Relaxed surfaces of SSc4C3BrTa (R3m)

Miller indices refer to the conventional cell with roughly a = 3.4 Å, c = 44.9 Å. A slab's termination, or an adsorbate's site, needn't be the most stable one. Unless it was free, the lattice is the bulk crystal's, which may come from another functional.

A (0001) slab (2 Br, 6 C, 2 S, 8 Sc and 2 Ta atoms), relaxed in r2SCAN with the first 10 atoms held:
20
Lattice="3.3674 0 0 0 5.8326 0 0 0 29.9708" pbc="T T F"
Ta 0 0 11.969
Ta 1.684 2.916 11.969
C 1.684 0.972 13.206
C 0 3.888 13.206
Sc 0 1.944 14.413
Sc 1.684 4.86 14.413
S 0 0 16.21
S 1.684 2.916 16.21
Sc 0 1.944 17.939
Sc 1.684 4.86 17.939
Br 0 5.774 7.562
Sc 1.684 0.945 9.544
Sc 0 3.911 9.577
C 0 1.94 10.688
C 1.684 4.861 10.703
C 1.684 0.968 19.236
C 0 3.893 19.293
Sc 0 0.042 20.322
Sc 1.684 2.872 20.381
Br 0 1.86 22.389

A (10-11) slab (4 Br, 12 C, 4 S, 16 Sc and 4 Ta atoms), relaxed in r2SCAN with the first 18 atoms held:
40
Lattice="3.3674 0 0 -1.6837 15.1021 0 0 0 28.9068" pbc="T T F"
C 1.684 3.358 12.104
C 0 12.413 12.494
Sc 0 8.811 12.726
Sc 0 4.497 13.004
S 0 0.371 13.27
Ta 1.684 11.241 13.543
Br 1.684 6.731 13.834
Sc 1.684 2.159 14.129
Sc 0 13.743 14.356
C 0 10.036 14.595
C 0 3.545 15.014
C 1.684 12.601 15.404
Sc 1.684 8.999 15.636
Sc 1.684 4.685 15.915
S 1.684 0.559 16.181
Ta 0 11.429 16.454
Br 0 6.919 16.745
Sc 0 2.347 17.039
S 1.684 14.897 7.36
Sc 1.684 1.579 8.316
Sc 0 13.332 8.657
C 0 2.886 9.2
C 1.684 12.208 9.749
Sc 1.684 4.189 9.958
S 1.684 0.122 10.374
Br 0 6.324 10.593
Ta 0 11.155 10.882
Sc 0 1.963 11.223
Sc 1.684 13.622 11.514
C 1.684 9.907 11.748
Sc 1.684 13.885 17.193
C 1.684 10.183 17.476
C 1.684 3.766 17.98
C 0 12.764 18.237
Sc 0 9.095 18.57
Sc 0 4.868 18.744
Ta 1.684 11.549 19.034
Br 1.684 7.14 20.049
C 0 10.554 20.308
Sc 1.684 9.756 21.384

A (01-15) slab (4 Br, 12 C, 4 S, 16 Sc and 4 Ta atoms), relaxed in r2SCAN with the first 18 atoms held:
40
Lattice="3.3674 0 0 1.6837 15.8352 0 0 0 27.2711" pbc="T T F"
Sc 1.684 3.036 11.495
Sc 3.367 0.448 11.681
Ta 1.684 10.005 11.699
C 3.367 8.497 12.234
Sc 1.684 7.15 12.821
C 1.684 1.412 13.014
S 1.684 14.041 13.001
Br 3.367 4.809 13.088
Sc 3.367 12.033 13.375
C 1.684 10.585 13.929
Sc 3.367 2.141 14.27
Ta 3.367 9.11 14.475
Sc 3.367 15.388 14.457
C 1.684 7.602 15.01
Sc 3.367 6.255 15.597
C 3.367 0.517 15.789
S 3.367 13.146 15.777
Br 1.684 3.913 15.863
S 1.684 15.789 7.369
Sc 3.367 13.823 7.948
C 1.684 12.359 8.541
Sc 1.684 1.268 8.93
Ta 3.367 10.95 9.211
C 1.684 9.469 9.525
Sc 3.367 8.049 10.019
Br 1.684 5.872 10.065
S 3.367 14.92 10.232
C 3.367 2.147 10.259
Sc 1.684 12.998 10.704
C 3.367 11.514 11.189
Sc 1.684 11.122 16.08
C 3.367 9.691 16.654
Ta 1.684 8.265 16.972
Sc 1.684 1.326 17.059
Sc 1.684 14.619 17.169
C 3.367 6.823 17.782
Sc 1.684 5.568 18.286
C 3.367 15.526 18.585
Br 3.367 3.046 19.029
Sc 3.367 0.278 19.753

A (0001) slab (1 Br, 3 C, 1 S, 4 Sc and 1 Ta atoms), relaxed in r2SCAN with the first 3 atoms held:
10
Lattice="3.3674 0 0 -1.6837 2.9163 0 0 0 27.8242" pbc="T T F"
Sc 1.684 0.972 12.267
S 0 1.944 14.063
Sc 1.684 0.972 15.792
Sc 0 0 7.376
C 1.684 0.972 8.526
Ta 0 1.944 9.811
C 0 0 11.037
C 0 0 17.029
Sc 0 1.944 18.262
Br 1.684 0.972 20.135

A (01-12) slab (4 Br, 12 C, 4 S, 16 Sc and 4 Ta atoms), relaxed in r2SCAN with the first 16 atoms held:
40
Lattice="3.3674 0 0 0 15.1957 0 0 0 28.2408" pbc="T T F"
C 1.684 11.59 11.886
Br 0 5.757 12.114
C 1.684 2.404 12.661
Ta 0 10.239 12.692
S 0 14.445 13.235
C 1.684 8.854 13.494
Sc 0 3.35 13.764
Sc 1.684 12.539 13.969
Sc 0 7.637 14.317
Sc 1.684 0.84 14.42
C 0 11.217 14.779
Br 1.684 5.384 15.006
C 0 2.031 15.554
Ta 1.684 9.866 15.584
S 1.684 14.072 16.127
C 0 8.481 16.386
S 0 15.027 7.32
Sc 1.684 13.221 8.299
Sc 1.684 1.369 8.595
C 0 11.916 9.146
C 0 2.534 9.719
Ta 1.684 10.665 10.059
S 1.684 14.76 10.342
Sc 1.684 3.573 10.71
C 0 9.253 10.65
Sc 0 12.961 11.157
Sc 1.684 8.018 11.416
Sc 0 1.193 11.552
Sc 1.684 3.042 16.624
Sc 0 12.129 16.8
Sc 1.684 7.197 17.161
Sc 0 0.622 17.286
C 1.684 10.813 17.623
Br 0 5.051 17.992
Ta 0 9.455 18.193
C 1.684 1.818 18.507
C 1.684 8.17 19.223
Sc 0 2.738 19.509
Sc 0 7.027 19.988
Br 1.684 4.73 21.134

A (10-14) slab (4 Br, 12 C, 4 S, 16 Sc and 4 Ta atoms), relaxed in r2SCAN with the first 17 atoms held:
40
Lattice="3.3674 0 0 0 15.5643 0 0 0 28.3398" pbc="T T F"
S 1.684 14.831 11.708
Sc 0 1.184 12.217
Sc 0 8.185 12.418
C 1.684 2.712 12.827
Ta 1.684 10.725 12.767
Sc 0 13.335 13.098
Sc 0 3.999 13.498
Br 1.684 6.349 13.896
C 0 9.738 14.026
C 1.684 12.409 14.341
S 0 15.56 14.531
Sc 1.684 1.913 15.041
Sc 1.684 8.914 15.242
Ta 0 11.454 15.591
C 0 3.44 15.651
Sc 1.684 14.063 15.921
Sc 1.684 4.728 16.322
Sc 0 11.674 7.715
S 0 14.039 8.609
C 1.684 10.912 8.851
Sc 1.684 0.424 9.441
C 0 1.786 10.048
Ta 0 10.13 10.244
Sc 1.684 12.713 10.29
Sc 1.684 3.208 10.613
Br 0 5.405 10.801
C 1.684 9.078 11.264
C 0 11.734 11.533
Br 0 7.083 16.832
C 1.684 10.411 16.834
C 0 13.047 17.099
S 1.684 0.877 17.498
Sc 0 2.653 17.836
Sc 0 9.559 18.127
Ta 1.684 12.044 18.107
C 1.684 4.335 18.504
Sc 0 5.49 19.112
C 0 11.314 19.559
Br 1.684 7.944 19.994
Sc 1.684 10.756 20.769

A (02-21) slab (8 Br, 24 C, 8 S, 32 Sc and 8 Ta atoms), relaxed in r2SCAN with the first 44 atoms held:
80
Lattice="3.3674 0 0 -1.6837 30.1572 0 0 0 29.7464" pbc="T T F"
S 0 14.933 11.822
Sc 0 19.066 11.955
Sc 0 23.386 12.095
C 0 26.994 12.211
C 1.684 2.893 12.406
C 1.684 9.393 12.616
Sc 1.684 13.106 12.736
Sc 1.684 16.63 12.849
Br 1.684 21.21 12.997
Ta 1.684 25.726 13.143
S 1.684 29.965 13.28
Sc 0 3.94 13.413
Sc 0 8.261 13.552
C 0 11.868 13.668
C 0 17.924 13.864
C 0 24.425 14.073
Sc 0 28.138 14.193
Sc 1.684 1.504 14.307
Br 1.684 6.084 14.455
Ta 1.684 10.601 14.6
S 1.684 14.839 14.737
Sc 1.684 18.972 14.87
Sc 1.684 23.292 15.01
C 1.684 26.9 15.126
C 0 2.799 15.321
C 0 9.299 15.531
Sc 0 13.012 15.651
Sc 0 16.536 15.764
Br 0 21.116 15.912
Ta 0 25.632 16.058
S 0 29.871 16.194
Sc 1.684 3.846 16.328
Sc 1.684 8.167 16.467
C 1.684 11.774 16.583
C 1.684 17.83 16.779
C 1.684 24.331 16.988
Sc 1.684 28.044 17.108
Sc 0 1.41 17.222
Br 0 5.99 17.369
Ta 0 10.507 17.515
S 0 14.745 17.652
Sc 0 18.878 17.785
Sc 0 23.198 17.924
C 0 26.806 18.041
S 1.684 29.954 7.341
Sc 1.684 1.484 8.463
Sc 0 28.275 8.482
S 1.684 14.958 8.836
C 0 2.699 9.468
C 1.684 27.046 9.46
Sc 0 13.202 9.922
Sc 0 16.653 9.968
Sc 1.684 3.925 10.348
S 0 29.993 10.373
Ta 0 25.894 10.482
C 1.684 11.934 10.869
C 1.684 17.905 10.998
Br 0 5.981 11.185
C 1.684 24.544 11.215
Sc 0 1.59 11.396
Sc 1.684 28.289 11.351
Ta 0 10.745 11.922
C 1.684 2.732 18.294
C 1.684 9.17 18.412
Sc 1.684 12.893 18.484
Sc 1.684 16.569 18.654
Ta 1.684 25.504 18.706
Br 1.684 21.082 18.926
Sc 0 3.756 19.16
Sc 0 7.982 19.396
C 0 11.666 19.415
C 0 17.877 19.765
C 0 24.328 19.876
Ta 1.684 10.382 20.092
Br 1.684 5.896 20.68
Sc 1.684 18.904 20.666
Sc 1.684 23.258 20.734
C 0 9.269 21.267
Br 0 21.046 22.082
Sc 1.684 8.373 22.263

A (02-27) slab (8 Br, 24 C, 8 S, 32 Sc and 8 Ta atoms), relaxed in r2SCAN with the first 36 atoms held:
80
Lattice="3.3674 0 0 1.6837 30.9001 0 0 0 28.6168" pbc="T T F"
S 1.684 14.482 11.717
Sc 1.684 7.603 12.157
Ta 1.684 25.475 12.206
Sc 3.367 12.516 12.27
Br 3.367 5.295 12.633
Sc 1.684 18.516 12.628
C 1.684 1.906 12.864
C 3.367 24.021 12.874
C 1.684 11.124 12.952
Sc 3.367 15.955 13.046
S 1.684 29.611 13.139
Ta 3.367 9.704 13.628
Sc 1.684 22.732 13.58
Sc 3.367 27.645 13.692
Sc 3.367 2.744 14.05
Br 3.367 20.424 14.055
C 1.684 8.25 14.296
C 1.684 17.035 14.286
C 1.684 26.253 14.374
Sc 1.684 0.184 14.468
S 3.367 13.84 14.562
Sc 3.367 6.961 15.002
Sc 1.684 11.874 15.114
Ta 3.367 24.833 15.05
Br 1.684 4.653 15.477
Sc 3.367 17.873 15.472
C 3.367 1.264 15.709
C 1.684 23.379 15.719
C 3.367 10.482 15.797
Sc 1.684 15.312 15.891
S 3.367 28.969 15.984
Sc 3.367 22.09 16.424
Ta 1.684 9.062 16.473
Sc 1.684 27.003 16.537
Sc 1.684 2.102 16.895
Br 1.684 19.782 16.9
S 1.684 30.752 7.306
Sc 3.367 28.865 8.115
Sc 1.684 1.266 8.719
S 3.367 15.059 8.786
C 1.684 27.494 8.844
Sc 1.684 13.145 9.527
Ta 3.367 26.163 9.648
C 3.367 2.318 9.948
C 1.684 24.725 10.098
C 3.367 11.712 10.217
Sc 1.684 16.518 10.226
S 3.367 30.208 10.29
Sc 3.367 23.36 10.718
Sc 1.684 28.347 10.941
Sc 1.684 3.258 11.033
Ta 1.684 10.363 11.03
Br 1.684 21.197 10.954
C 3.367 8.909 11.497
C 3.367 17.519 11.475
Sc 3.367 0.809 11.647
C 3.367 26.922 11.564
C 3.367 7.584 17.089
C 3.367 16.409 17.17
C 3.367 25.618 17.189
Sc 1.684 30.567 17.303
Ta 1.684 24.213 17.616
S 1.684 13.182 17.726
Sc 1.684 6.229 17.763
Sc 3.367 11.168 17.939
Sc 1.684 17.35 18.326
Br 3.367 4.002 18.41
C 3.367 22.859 18.549
C 1.684 0.727 18.645
C 1.684 9.766 18.596
Sc 3.367 14.849 18.762
Ta 3.367 8.36 19.007
Sc 1.684 21.655 19.173
Sc 3.367 1.553 19.727
C 1.684 6.983 19.911
C 1.684 15.943 20.057
Br 3.367 19.315 20.164
Sc 3.367 5.778 20.569
Sc 3.367 16.65 21.152
Br 1.684 3.387 21.509

A (20-25) slab (8 Br, 24 C, 8 S, 32 Sc and 8 Ta atoms), relaxed in r2SCAN with the first 45 atoms held:
80
Lattice="3.3674 0 0 -1.6837 30.5309 0 0 0 29.5824" pbc="T T F"
Sc 0 13.41 11.769
Br 1.684 6.381 11.917
C 1.684 18.355 11.956
S -1.684 30.527 11.962
Sc 0 23.843 12.056
C 0 9.743 12.36
Sc 1.684 1.857 12.647
Ta 1.684 26.34 12.638
Sc 0 19.575 12.744
C 1.684 12.373 12.921
Sc 0 28.908 13.208
C 0 3.322 13.395
S 0 15.493 13.402
Br 1.684 21.878 13.357
Sc 1.684 8.81 13.495
C 0 25.24 13.8
Ta 0 11.307 14.077
Sc 1.684 17.355 14.086
Sc 1.684 4.542 14.183
C 1.684 27.87 14.36
Sc 1.684 13.874 14.648
S 1.684 0.46 14.842
Br 0 6.845 14.797
C 0 18.819 14.835
Sc 1.684 24.307 14.935
C 1.684 10.207 15.239
Sc 0 2.321 15.526
Ta 0 26.804 15.517
Sc 1.684 20.039 15.623
C 0 12.837 15.8
Sc 1.684 29.372 16.087
Br 0 22.343 16.236
C 1.684 3.786 16.275
S 1.684 15.957 16.281
Sc 0 9.274 16.374
C 1.684 25.704 16.679
Ta 1.684 11.771 16.956
Sc 0 17.819 16.966
Sc 0 5.006 17.062
C 0 28.335 17.239
Sc 0 14.339 17.527
S 0 0.924 17.721
Br 1.684 7.309 17.676
C 1.684 19.284 17.714
Sc 0 24.771 17.814
S 0 14.332 7.558
Sc 0 27.784 7.705
Sc 1.684 16.2 8.353
C 1.684 26.908 8.755
S 0 30.06 8.816
Sc 1.684 12.883 8.988
C 0 17.588 9.109
Sc 1.684 18.959 9.738
Sc 0 1.411 9.83
Ta 0 25.989 10.066
C 0 11.861 10.174
Br 0 21.152 10.16
Sc 1.684 28.562 10.355
S 1.684 14.94 10.531
C 1.684 2.728 10.562
C 1.684 24.846 10.986
Sc 0 16.865 11.215
Sc 0 4.083 11.282
Ta 1.684 10.926 11.43
C 0 27.461 11.501
C 0 10.631 18.092
Ta 1.684 27.224 18.098
Sc 1.684 2.715 18.316
Sc 0 20.474 18.392
C 1.684 13.286 18.623
C 0 4.335 19.17
Sc 1.684 9.65 19.283
Ta 0 12.133 19.52
Br 1.684 22.895 19.475
C 0 26.315 19.464
Sc 1.684 5.445 19.863
Sc 1.684 25.611 20.588
Br 0 7.847 20.944
C 1.684 11.266 20.879
Sc 0 10.569 22.026

A (01-18) slab (4 Br, 12 C, 4 S, 16 Sc and 4 Ta atoms), relaxed in r2SCAN with the first 17 atoms held:
40
Lattice="3.3674 0 0 0 16.959 0 0 0 27.1623" pbc="T T F"
Sc 0 7.512 11.328
Sc 0 16.708 11.698
Sc 1.684 2.333 11.938
S 0 14.28 12.633
Sc 1.684 12.238 12.673
C 0 10.719 12.983
C 1.684 0.483 13.17
Ta 1.684 9.175 13.28
C 0 7.6 13.561
Br 0 3.821 13.799
Sc 1.684 6.175 13.92
Sc 1.684 15.371 14.29
Sc 0 0.996 14.529
S 1.684 12.943 15.225
Sc 0 10.901 15.265
C 1.684 9.382 15.575
C 0 16.104 15.762
S 0 16.911 7.37
Sc 1.684 14.878 7.624
C 0 13.347 7.992
Br 0 6.806 8.357
Ta 1.684 11.834 8.436
C 0 10.359 8.511
Sc 1.684 8.855 8.726
Sc 1.684 1.007 9.116
S 1.684 15.6 10.053
Sc 0 13.625 10.215
C 1.684 12.08 10.467
C 0 1.652 10.575
Ta 0 10.467 10.806
C 1.684 8.951 10.988
Br 1.684 5.314 11.205
Ta 0 7.936 15.612
C 1.684 6.364 16.161
Sc 0 5.032 16.458
Br 1.684 2.556 16.777
Sc 0 14.138 16.829
Sc 1.684 16.662 17.164
C 1.684 14.772 18.341
Sc 0 15.191 19.598

A (2 0 -2 11) slab (8 Br, 24 C, 8 S, 32 Sc and 8 Ta atoms), relaxed in r2SCAN with the first 42 atoms held:
80
Lattice="3.3674 0 0 -1.6837 31.9821 0 0 0 29.7946" pbc="T T F"
Sc 1.684 0 11.768
C 0 1.575 12.241
Sc 0 23.47 12.725
Sc 1.684 2.917 12.796
C 1.684 8.68 12.815
S 1.684 14.524 12.804
Ta 1.684 26.031 12.848
C 0 11.368 12.893
Sc 0 28.66 12.947
Br 0 5.294 12.985
Sc 0 16.479 13.142
C 1.684 18.054 13.615
Sc 0 7.967 14.099
Ta 1.684 10.528 14.222
Sc 0 19.396 14.17
C 0 25.159 14.189
S 0 31.003 14.179
Sc 0 13.156 14.321
C 1.684 27.847 14.267
Br 1.684 21.772 14.359
Sc 0 0.975 14.517
C 1.684 2.551 14.989
Sc 0 3.893 15.545
Sc 1.684 24.445 15.474
C 0 9.655 15.563
C 1.684 12.343 15.641
S 0 15.499 15.553
Ta 0 27.006 15.596
Br 1.684 6.269 15.733
Sc 1.684 29.635 15.695
Sc 1.684 17.454 15.891
C 0 19.029 16.363
Sc 1.684 8.942 16.848
Sc 1.684 20.371 16.919
C 1.684 26.134 16.937
S -1.684 31.978 16.927
Ta 0 11.503 16.971
C 0 28.822 17.015
Sc 1.684 14.131 17.07
Br 0 22.747 17.107
Sc 1.684 1.95 17.265
C 0 3.526 17.738
Sc 0 26.499 7.72
S 0 28.947 8.387
C 1.684 25.851 8.924
Sc 1.684 30.926 9.043
Sc 0 11.018 9.098
C 1.684 0.406 9.525
S 0 13.448 9.794
Sc 0 1.791 9.968
Sc 1.684 27.771 10.194
C 1.684 10.355 10.29
Sc 1.684 15.467 10.446
Ta 0 25.206 10.385
C 0 16.88 10.928
Sc 1.684 18.348 11.363
Br 0 20.552 11.354
S 1.684 30.009 11.385
C 1.684 24.254 11.497
C 0 26.92 11.527
Sc 1.684 12.262 11.583
Ta 0 9.667 11.746
Ta 1.684 27.871 18.06
Sc 1.684 4.821 18.213
C 1.684 10.579 18.316
C 0 13.234 18.313
Sc 0 25.369 18.274
S 1.684 16.65 18.435
Sc 0 18.449 18.613
Br 0 7.149 18.771
C 1.684 20.194 19.116
Ta 1.684 12.35 19.408
Sc 0 21.41 19.592
C 0 27.227 19.569
Sc 0 9.85 19.721
Br 1.684 23.899 20.24
Sc 1.684 26.774 20.818
C 0 11.797 20.906
Br 1.684 8.758 21.717
Sc 1.684 11.368 22.173

A (10-17) slab (4 Br, 12 C, 4 S, 16 Sc and 4 Ta atoms), relaxed in r2SCAN with the first 17 atoms held:
40
Lattice="3.3674 0 0 -1.6837 16.5358 0 0 0 28.3998" pbc="T T F"
Sc 0 1.364 12.097
Br 1.684 3.748 12.087
Sc 1.684 11.694 12.766
Ta 0 9.067 12.886
Sc 1.684 6.504 12.976
S 1.684 14.132 13.798
Sc 0 16.107 13.973
C 0 10.994 14.149
C 0 1.181 14.313
C 1.684 8.308 14.295
Br 0 4.948 14.745
Sc 1.684 2.564 14.755
Sc 0 12.894 15.424
Ta 1.684 10.267 15.544
Sc 0 7.704 15.634
S 0 15.332 16.456
Sc 0 0.772 16.631
Sc 1.684 9.09 7.734
S 1.684 11.582 8.194
Sc 0 13.605 8.682
C 0 8.553 8.99
C 1.684 15.095 9.033
Sc 0 16.512 9.348
Sc 0 10.572 10.097
Ta 1.684 8.038 10.504
S 0 12.897 11.098
Sc 1.684 14.89 11.326
C 1.684 9.843 11.495
C 0 16.491 11.593
C 0 7.19 11.689
C 1.684 12.09 16.739
C 1.684 2.482 16.969
C 0 9.457 16.963
Sc 0 3.772 17.33
Br 1.684 6.118 17.689
Ta 0 11.313 17.902
Sc 1.684 8.854 18.426
C 1.684 10.891 19.446
Br 0 7.931 20.508
Sc 0 10.572 20.742

A (0 2 -2 13) slab (8 Br, 24 C, 8 S, 32 Sc and 8 Ta atoms), relaxed in r2SCAN with the first 39 atoms held:
80
Lattice="3.3674 0 0 1.6837 32.6835 0 0 0 28.6013" pbc="T T F"
Sc 3.367 0.087 11.704
Sc 1.684 2.681 11.738
Sc 1.684 12.614 11.686
C 1.684 17.84 11.769
C 3.367 11.124 12.116
Br 3.367 21.218 12.131
Sc 1.684 23.574 12.065
Ta 1.684 9.608 12.534
S 1.684 30.424 12.829
C 3.367 8.06 12.939
Sc 1.684 15.865 13.049
Sc 3.367 28.392 13.031
C 1.684 0.935 13.114
Sc 3.367 18.459 13.083
Sc 1.684 6.668 13.41
Br 3.367 4.313 13.476
C 1.684 26.902 13.46
Ta 3.367 25.386 13.879
S 1.684 13.519 14.174
C 1.684 23.838 14.284
Sc 3.367 1.554 14.428
Sc 3.367 11.486 14.376
Sc 3.367 31.643 14.394
C 3.367 16.712 14.459
C 1.684 9.997 14.805
Br 1.684 20.091 14.821
Sc 3.367 22.446 14.754
Ta 3.367 8.48 15.224
S 3.367 29.297 15.518
C 1.684 6.932 15.629
Sc 3.367 14.737 15.739
Sc 1.684 27.264 15.72
Sc 1.684 17.332 15.772
C 1.684 32.49 15.803
Sc 3.367 5.54 16.099
C 3.367 25.775 16.15
Br 1.684 3.185 16.166
Ta 1.684 24.258 16.568
S 3.367 12.391 16.863
S 1.684 32.625 7.373
Sc 3.367 30.616 7.791
C 1.684 29.118 8.276
S 1.684 15.762 8.72
Ta 3.367 27.644 8.84
Sc 1.684 1.128 9.033
C 1.684 26.174 9.027
Sc 3.367 13.735 9.091
Br 1.684 22.618 9.213
Sc 3.367 24.698 9.374
C 1.684 12.199 9.523
Ta 3.367 10.716 10.09
S 3.367 31.53 10.153
C 1.684 9.23 10.304
C 3.367 1.897 10.43
Sc 3.367 16.978 10.374
Sc 1.684 29.572 10.474
Br 1.684 5.608 10.558
Sc 3.367 7.778 10.699
C 3.367 28.054 10.845
Ta 1.684 26.483 11.302
S 3.367 14.637 11.471
C 3.367 24.976 11.634
Sc 1.684 10.345 16.994
Sc 1.684 30.65 17.034
Sc 1.684 0.507 17.138
C 3.367 22.798 17.062
C 1.684 15.588 17.174
C 3.367 8.873 17.445
Sc 1.684 21.416 17.372
Ta 1.684 7.425 17.64
Br 3.367 19.051 17.91
C 3.367 5.92 18.323
Sc 1.684 13.696 18.371
Sc 3.367 16.239 18.516
C 3.367 31.432 18.521
Sc 1.684 4.625 18.72
Br 3.367 2.054 19.252
Sc 1.684 31.918 19.735
C 3.367 14.442 19.832
Sc 1.684 14.949 21.057

A (1 0 -1 10) slab (5 Br, 15 C, 5 S, 20 Sc and 5 Ta atoms), relaxed in r2SCAN with the first 30 atoms held:
50
Lattice="3.3674 0 0 0 17.9339 0 0 0 30.5813" pbc="T T F"
C 1.684 4.341 11.914
Sc 0 9.044 12.351
Br 0 1.084 12.858
Ta 1.684 6.463 12.859
Sc 1.684 13.587 12.891
S 0 11.607 13.011
C 0 15.229 12.989
Sc 1.684 16.662 13.221
Sc 0 3.942 13.328
C 1.684 8.556 13.823
C 0 5.922 14.365
Sc 1.684 10.624 14.802
Br 1.684 2.665 15.309
Ta 0 8.044 15.31
Sc 0 15.168 15.342
C 1.684 16.81 15.44
S 1.684 13.188 15.462
Sc 0 0.309 15.672
Sc 1.684 5.523 15.779
C 0 10.137 16.273
C 1.684 7.503 16.816
Sc 0 12.205 17.253
Br 0 4.246 17.76
Ta 1.684 9.624 17.761
Sc 1.684 16.748 17.793
C 0 0.456 17.89
S 0 14.769 17.913
Sc 1.684 1.89 18.122
Sc 0 7.104 18.23
C 1.684 11.717 18.724
Sc 0 5.724 7.763
S 0 8.253 7.85
Sc 1.684 10.341 8.022
C 0 11.861 8.153
Sc 1.684 13.323 8.272
C 1.684 5.37 9.073
Sc 1.684 7.518 9.88
Sc 0 11.948 10.449
S 1.684 9.969 10.519
C 1.684 13.573 10.5
Ta 0 5.063 10.658
Sc 0 14.993 10.712
C 0 7.009 11.376
C 0 9.077 19.261
Ta 0 11.051 19.93
Br 1.684 6.028 20.232
Sc 1.684 8.636 20.77
C 1.684 10.82 21.539
Sc 0 10.656 22.857
Br 0 8.035 22.975

A (1 2 -3 11) slab (10 Br, 30 C, 10 S, 40 Sc and 10 Ta atoms), relaxed in r2SCAN with the first 41 atoms held:
100
Lattice="8.9094 0 0 -3.1819 15.6033 0 0 0 26.7277" pbc="T T F"
C 1.909 0.187 11.191
Sc 2.546 14.319 11.557
Br 0 3.427 11.679
Sc -0.636 10.628 11.709
Sc 3.818 1.134 11.825
C 5.091 6.754 11.811
Ta 3.182 8.077 11.785
C 1.273 9.367 11.751
S 6.364 12.458 11.819
Sc 7 5.595 11.88
C 4.455 15.505 12.256
Sc -0.636 14.033 12.622
Br 5.727 3.141 12.744
Ta 0 7.792 12.85
C 7 9.081 12.815
Sc 5.091 10.343 12.773
Sc 0.636 0.849 12.89
Sc 3.818 5.31 12.945
C 1.909 6.469 12.876
S 3.182 12.173 12.884
C 1.273 15.219 13.32
Sc 5.091 13.748 13.686
Br 2.546 2.856 13.809
Sc 1.909 10.057 13.838
C 7.637 6.183 13.94
Ta 5.727 7.506 13.914
C 3.818 8.796 13.88
S 0 11.887 13.948
Sc 6.364 0.563 13.955
Sc 0.636 5.024 14.01
C -1.909 14.934 14.385
Sc 1.909 13.462 14.751
Br 8.273 2.57 14.873
C 0.636 8.51 14.945
Sc -1.273 9.772 14.902
Sc 3.182 0.278 15.019
C 4.455 5.898 15.005
Ta 2.546 7.221 14.979
S 5.727 11.602 15.013
Sc 6.364 4.739 15.074
C 3.818 14.648 15.449
S 1.532 13.554 7.283
Sc 1.672 7.217 7.548
Sc 3.251 11.564 7.587
C -0.23 7.96 7.749
C 5.084 10.276 7.744
Br 0.807 4.622 7.887
Ta 6.832 9.058 7.987
S -1.767 13.325 8.433
Sc 3.189 15.204 8.476
Sc 0.148 11.51 8.553
C 2.021 10.187 8.655
Sc -1.258 6.361 8.757
C 5.734 7.595 8.809
Ta 3.908 8.947 8.928
C 8.208 0.717 9.23
Br 6.31 4.085 9.261
Sc 0.096 14.748 9.427
Sc 5.829 11.327 9.582
S 3.869 13.028 9.592
Sc 1.049 1.706 9.664
C 2.54 7.324 9.66
C -1.26 9.97 9.659
Sc 4.451 6.115 9.773
Ta 0.602 8.648 9.792
C 5.098 0.298 10.079
Br 3.137 3.72 10.385
Sc 5.776 14.616 10.419
Sc 6.921 1.445 10.719
Sc 2.549 10.936 10.746
S 0.659 12.706 10.73
Sc 1.298 5.853 10.774
C -0.626 7.009 10.776
C 4.455 9.67 10.774
Ta 6.379 8.311 10.89
Ta -0.755 6.97 15.764
C 6.353 8.278 15.912
Sc 4.454 9.499 15.863
Sc -1.247 13.118 15.924
Sc 0.05 0.046 16.104
C 1.09 5.712 16.089
Br 4.968 2.181 16.191
S 2.626 11.251 16.262
C 0.634 14.288 16.629
Ta 5.243 6.818 16.71
Sc 4.474 12.97 16.815
Sc 1.347 9.176 16.933
C 6.97 5.589 16.975
C 3.255 7.851 17.018
Sc 2.595 15.356 17.173
Sc -0.229 4.416 17.299
S -0.452 10.916 17.528
Sc 2.539 5.873 17.581
C -2.575 14.128 17.603
Sc 1.377 12.694 17.947
Sc -0.777 15.192 18.051
C 3.265 13.761 18.449
Br 7.733 1.518 18.485
Sc 5.012 14.54 19.219
Br 1.186 4.726 19.573
